Relaxed structures: Ta3ReS6Se2

In Ta3ReS6Se2, every Ta atom was replaced by V or Nb. Each began in the structure of Ta3ReS6Se2, and the atoms and the lattice relaxed within its symmetry.

Ta3ReS6Se2 (Imm2), relaxed in rVV10:
{"group": "Imm2", "cell": {"a": 3.341, "b": 25.072, "c": 5.78}, "sites": [["Re", "2b", 0, 0.5, 0.9899], ["S", "4d", 0, 0.0612, 0.3269], ["S", "4d", 0, 0.3122, 0.6573], ["S", "4d", 0, 0.4375, 0.3151], ["Se", "4d", 0, 0.1797, 0.6558], ["Ta", "2a", 0, 0, 0.989], ["Ta", "4d", 0, 0.2497, 0.9904]]}

V3ReS6Se2 (Imm2), held on the lattice of Ta3ReS6Se2, spin-polarized, relaxed in rVV10:
{"group": "Imm2", "cell": {"a": 3.341, "b": 25.073, "c": 5.78}, "sites": [["Re", "2b", 0, 0.5, 0.0099], ["S", "4d", 0, 0.0595, 0.6819], ["S", "4d", 0, 0.3069, 0.3431], ["S", "4d", 0, 0.4407, 0.6758], ["Se", "4d", 0, 0.1838, 0.3436], ["V", "2a", 0, 0, 0.0121], ["V", "4d", 0, 0.2498, 0.0098]]}
